Relaxed surfaces of BeNaLiF4 (I-4)

Miller indices refer to the conventional cell with roughly a = 5.0 Å, c = 6.3 Å. A slab's termination, or an adsorbate's site, needn't be the most stable one. Unless it was free, the lattice is the bulk crystal's, which may come from another functional.

A (001) slab (8 Be, 32 F, 8 Li and 8 Na atoms), relaxed in r2SCAN:
56
Lattice="7.0751 0 0 0 7.0751 0 0 0 27.0792" pbc="T T F"
F 6.532 4.382 7.959
F 4.081 6.23 7.959
F 3.471 1.719 8.492
F 0.067 1.819 8.492
Na 4.21 4.014 8.573
Na 6.402 6.599 8.573
Be 3.669 0.24 8.935
Be 6.944 3.298 8.935
Li 1.769 1.769 9.438
F 1.262 3.629 9.62
F 2.276 6.984 9.62
F 4.785 0.186 10.038
F 5.827 3.352 10.038
Li 1.769 5.306 10.218
Li 5.306 1.769 10.732
F 3.342 4.74 10.979
F 0.195 5.873 10.979
F 7.063 1.389 11.334
F 3.55 2.149 11.334
Be 3.494 3.56 11.981
Be 0.043 7.053 11.981
Na 7.04 3.735 12.053
Na 3.572 6.878 12.053
F 4.791 3.783 12.814
F 5.822 6.83 12.814
F 1.313 0.028 12.88
F 2.224 3.51 12.88
Li 1.769 1.769 13.325
Li 5.306 5.306 13.755
F 7.047 4.851 14.199
F 3.565 5.762 14.199
F 3.292 1.254 14.266
F 0.245 2.284 14.266
Na 0.197 0.035 15.026
Na 3.34 3.503 15.026
Be 0.023 3.581 15.098
Be 3.515 7.032 15.098
F 4.926 0.012 15.745
F 5.686 3.525 15.745
F 1.202 3.733 16.101
F 2.335 6.88 16.101
Li 5.306 1.769 16.347
Li 1.769 5.306 16.861
F 6.889 1.248 17.041
F 3.723 2.29 17.041
F 3.446 4.799 17.46
F 0.091 5.813 17.46
Li 5.306 5.306 17.641
Be 6.835 0.131 18.145
Be 3.778 3.406 18.145
Na 3.061 0.673 18.506
Na 0.476 2.865 18.506
F 5.256 3.605 18.587
F 5.356 7.008 18.587
F 0.845 0.544 19.121
F 2.693 2.994 19.121

A (001) slab (4 Be, 16 F, 4 Li and 4 Na atoms), relaxed in r2SCAN with the first 11 atoms held:
28
Lattice="5.0029 0 0 0 5.0029 0 0 0 26.4114" pbc="T T F"
F 3.998 0.807 11.143
F 1.005 4.196 11.143
Be 0 0 12.007
Na 2.501 2.501 12.007
F 0.807 1.005 12.872
F 4.196 3.998 12.872
Li 0 2.501 13.54
F 3.506 1.694 14.207
F 1.497 3.308 14.207
Na 0 0 15.072
Be 2.501 2.501 15.072
Li 0 2.501 7.039
F 3.612 1.799 7.805
F 1.391 3.204 7.805
Be 2.501 2.501 8.685
Na 0 0 9.247
F 1.803 1.397 9.509
F 3.2 3.606 9.509
Li 2.501 0 10.595
F 1.705 1.434 15.82
F 3.298 3.568 15.82
Li 2.501 0 16.847
F 4.096 0.926 17.066
F 0.907 4.076 17.066
Be 0 0 17.983
Na 2.501 2.501 18.236
F 1.056 0.851 18.7
F 3.947 4.152 18.7
